Relaxed structures: BaCd on amorphous HfO2

The learned potential PET-MAD made the oxide and the electrode by melting and quenching. DFT then relaxed the atoms toward forces of 0.1 eV/Å.

A periodic stack of oxide and electrode (Ba15Cd14Hf42O84), relaxed in r2SCAN:
155
Lattice="10.5 0 0 0 10.5 0 0 0 26.0107" pbc="T T T"
O 0.328 1.907 0.061
O 4.884 3.268 0.097
Hf 1.536 0.292 0.184
O 0.973 8.868 0.242
O 6.463 5.109 0.334
O 8.723 0.397 0.368
O 7.397 8.863 0.376
O 3.305 7.347 0.594
Hf 8.198 3.954 0.727
Hf 4.531 5.341 0.697
O 9.505 7.391 0.734
Hf 7.524 6.83 0.862
Hf 1.18 7.122 1.22
O 5.736 0.88 1.403
Hf 3.96 2.194 1.462
O 2.133 3.063 1.723
O 10.111 3.785 1.729
O 3.054 10.496 1.722
Hf 4.502 8.939 1.833
Hf 9.434 1.606 1.924
O 0.588 0.401 2.042
O 5.695 7.139 2.07
O 7.615 2.73 2.421
O 4.459 4.212 2.372
O 7.842 5.453 2.597
O 1.798 5.767 2.599
O 0.452 8.117 2.935
O 3.03 8.193 3.052
Hf 6.438 1.158 3.335
Hf 1.152 3.845 3.342
O 8.264 0.308 3.36
O 5.415 9.705 3.448
Hf 1.567 9.788 3.357
O 4.463 1.941 3.588
O 8.343 8.037 3.562
O 9.867 2.513 3.832
Hf 8.425 4.034 4.021
Hf 6.737 6.839 4.014
O 10.238 5.028 4.308
Hf 2.948 6.593 4.335
Hf 4.669 3.846 4.398
Hf 9.998 7.033 4.394
O 1.657 2.191 4.509
O 2.738 4.568 4.586
O 5.04 5.836 4.631
O 6.664 3.085 4.79
O 0.105 10.233 4.77
O 2.971 10.254 4.77
Hf 8.279 9.547 5.031
O 7.926 5.719 5.166
O 1.313 7.063 5.277
O 6.522 0.437 5.376
O 6.593 8.313 5.445
Hf 4.828 9.445 5.484
Hf 10.428 1.577 5.614
Hf 3.052 1.531 5.842
O 3.803 7.784 5.862
O 9.406 8.077 6.013
O 8.994 3.119 6.189
O 4.249 3.084 6.259
Hf 7.393 1.967 6.473
O 8.81 0.504 6.558
O 4.216 0.213 6.918
O 1.42 1.328 6.939
Ba 1.515 8.949 7.054
Ba 9.037 5.647 7.609
Ba 4.469 5.669 7.644
Ba 4.398 1.371 9.263
Ba 8.478 9.797 9.535
Cd 1.602 6.527 9.593
Cd 4.149 8.445 9.828
Cd 6.597 6.841 10.39
Cd 1.458 10.169 10.392
Cd 4.322 4.738 11.102
Ba 7.633 3.481 11.311
Cd 1.534 4.449 11.623
Cd 0.386 1.839 11.91
Cd 9.256 7.033 11.927
Cd 5.789 9.637 11.978
Ba 2.308 7.911 12.688
Ba 3.689 1.922 13.381
Ba 8.799 10.253 14.038
Ba 6.26 6.384 14.073
Ba 10.245 4.779 14.613
Cd 6.875 3.032 14.815
Cd 5.206 9.59 14.876
Cd 6.511 0.974 16.68
Cd 6.849 5.1 17.336
Ba 3.297 7.415 17.274
Ba 3.655 3.128 17.869
Cd 9.599 5.834 17.902
Ba 7.05 8.484 18.378
Ba 9.676 2.362 18.67
O 1.661 7.643 19.08
O 3.257 5.463 19.176
O 0.906 0.156 19.327
O 4.029 1.021 19.417
Hf 1.381 5.824 19.89
O 4.935 7.741 20
O 1.513 2.73 20.135
O 5.065 3.53 20.063
O 8.87 8.597 20.126
Hf 0.414 8.873 20.052
O 7.683 2.392 20.233
Hf 5.024 5.526 20.183
Hf 2.35 0.937 20.505
Hf 5.774 1.723 20.581
O 9.816 4.34 20.704
O 6.441 10.111 20.942
O 7.054 5.484 21.034
Hf 8.966 6.459 21.009
O 0.382 7.153 21.286
Hf 4.563 9.153 21.331
O 2.347 9.336 21.337
O 1.947 4.967 21.713
Hf 7.982 3.651 21.846
O 4.185 0.686 21.852
O 10.208 9.789 21.894
Hf 0.717 3.34 21.985
Hf 8.155 9.597 21.987
O 4.585 5.752 22.129
O 7.685 7.74 22.206
O 1.727 1.542 22.426
O 6.445 2.341 22.394
O 9.423 2.487 22.753
O 9.108 5.435 22.768
O 5.081 8.357 23.035
Hf 6.365 6.435 23.168
Hf 1.062 8.959 23.194
O 3.959 3.284 23.419
O 6.884 4.53 23.519
Hf 3.007 5.179 23.479
Hf 3.372 1.335 23.649
O 2.318 7.245 23.64
O 1.33 3.868 23.888
O 10.068 7.894 24.019
O 7.987 10.23 23.957
Hf 5.81 3.047 24.3
O 2.681 9.858 24.256
O 5.249 1.002 24.391
O 0.143 10.46 24.521
O 4.782 6.263 24.617
Hf 9.443 5.937 24.707
Hf 3.834 8.105 24.709
Hf 9.275 1.743 24.75
O 7.594 6.929 24.754
O 9.491 3.862 25.1
O 7.355 2.234 25.319
O 2.869 1.712 25.622
O 2.932 4.799 25.592
Hf 9.324 9.034 25.553
Hf 6.605 0.131 25.663
O 0.651 5.776 25.858
O 4.961 9.3 25.891
Hf 1.148 3.808 25.959

A periodic stack of oxide and electrode (Ba15Cd14Hf42O84), relaxed in r2SCAN:
155
Lattice="10.5 0 0 0 10.5 0 0 0 25.576" pbc="T T T"
Hf 3.958 9.07 0.147
Hf 6.321 1.676 0.174
Hf 9.037 4.042 0.304
Hf 9.062 9.424 0.299
O 2.392 0.2 0.448
Hf 6.401 6.653 0.563
O 0.123 8.224 0.62
O 2.311 2.79 0.692
O 0.142 5.265 0.721
O 4.93 0.282 0.844
O 2.727 5.401 0.949
O 7.734 8.099 1.247
O 7.566 0.237 1.337
O 10.2 2.719 1.404
O 7.62 2.777 1.359
O 2.549 7.975 1.357
O 4.997 2.769 1.498
O 5.111 8.117 1.612
O 7.903 5.257 1.743
Hf 3.395 1.408 1.816
O 10.13 10.421 1.859
O 5.331 5.599 1.954
Hf 1.314 4.127 2.1
Hf 0.999 8.98 2.53
Hf 8.895 1.506 2.557
Hf 3.672 6.701 2.601
Hf 6.775 9.329 2.738
Hf 6.321 3.941 2.766
O 2.574 10.463 3.033
O 2.311 2.551 3.213
O 10.267 4.509 3.385
O 10.32 7.489 3.442
O 2.422 5.288 3.484
Hf 8.831 6.012 3.493
O 5.253 10.041 3.766
O 7.482 2.564 3.855
O 7.674 7.838 3.934
O 2.389 7.959 3.938
O 8.152 10.421 3.905
O 4.852 7.274 4.116
O 10.069 1.936 4.245
O 4.893 3.79 4.269
O 7.064 5.238 4.338
O 0.381 9.894 4.315
Hf 1.535 1.045 4.519
Hf 3.882 9.121 4.856
Hf 1.11 6.604 5.14
Hf 9.236 8.912 5.196
Hf 2.989 4.183 5.32
O 9.589 5.781 5.385
Hf 10.336 3.776 5.461
Hf 6.342 7.105 5.511
Hf 8.307 1.572 5.585
O 1.639 2.711 5.743
O 2.716 10.491 5.775
Hf 6.13 3.806 5.944
O 2.853 6.088 6.041
O 0.223 7.996 6.308
O 5.041 8.48 6.365
O 6.568 1.866 6.459
O 7.781 8.121 6.482
O 9.072 10.418 6.463
O 4.315 3.811 6.781
O 6.293 5.652 6.845
Ba 6.56 10.049 7.878
Ba 0.923 10.281 7.897
Ba 9.008 6.439 8.027
Cd 9.16 2.956 8.094
Ba 4.046 5.979 8.311
Cd 0.841 4.051 9.505
Cd 1.341 7.187 10.279
Cd 7.708 4.152 10.374
Cd 8.81 1.327 10.496
Cd 3.661 9.029 10.537
Ba 5.113 1.944 11.023
Cd 10.052 9.307 11.059
Cd 2.335 4.681 11.806
Cd 9.038 6.713 11.756
Ba 5.618 6.097 12.603
Ba 1.639 1.202 12.786
Cd 4.591 9.504 13.248
Ba 9.139 3.869 13.576
Ba 1.354 7.47 13.87
Ba 8.115 10.098 13.855
Cd 5.761 2.812 14.264
Cd 3.114 4.201 14.637
Cd 5.695 7.805 15.521
Cd 0.65 10.224 15.922
Ba 4.286 0.275 16.432
Ba 0.829 2.929 17.358
Ba 5.918 4.478 17.356
Ba 2.992 6.632 17.581
Ba 8.584 7.629 17.665
Hf 1.134 9.4 18.673
O 3.297 3.414 18.937
O 0.776 7.292 18.945
O 3.156 9.059 18.865
O 4.951 0.748 19.118
O 9.604 2.941 19.445
O 6.796 3.314 19.402
O 7.595 5.813 19.541
O 7.921 0.602 19.632
O 1.212 0.826 19.591
O 4.646 5.849 19.571
O 9.802 9.536 19.588
Hf 3.088 1.566 19.722
O 6.494 8.32 19.657
Hf 4.752 9.339 20.028
Hf 9.843 1.132 20.287
Hf 6.398 1.664 20.353
Hf 8.37 4.183 20.452
Hf 3.706 4.412 20.687
Hf 8.097 9.243 20.73
Hf 6.14 6.509 20.81
Hf 0.587 6.786 20.825
O 3.449 0.088 21.244
O 4.669 2.45 21.235
O 2.075 5.404 21.245
O 9.267 7.571 21.276
O 2.324 2.819 21.389
O 10.068 4.967 21.489
O 1.416 8.412 21.47
O 6.199 10.309 21.489
O 4.389 8.102 21.598
O 7.543 2.731 21.871
O 8.915 0.127 21.992
O 10.316 2.23 21.985
O 5.088 5.033 22.048
O 7.539 5.4 22.104
O 6.994 7.898 22.171
Hf 0.995 3.905 22.53
Hf 2.828 9.04 22.596
Hf 3.682 1.519 22.824
Hf 8.672 6.911 23.147
Hf 8.828 1.703 23.313
O 1.941 0.347 23.356
Hf 6.33 9.384 23.394
Hf 6.419 4.354 23.489
O 0.041 6.747 23.733
O 4.417 10.2 23.762
O 2.419 2.722 23.854
O 2.114 5.149 24.012
O 7.114 0.568 24.197
O 5 2.652 24.163
O 8.275 8.611 24.177
O 10.254 3.201 24.266
O 2.682 8.07 24.363
O 7.662 3.046 24.526
O 9.845 0.55 24.739
O 7.775 5.686 24.667
O 5.566 8.074 24.766
Hf 1.189 1.391 24.919
O 5.232 5.211 24.889
Hf 3.461 4.148 25.067
Hf 1.32 6.724 25.277
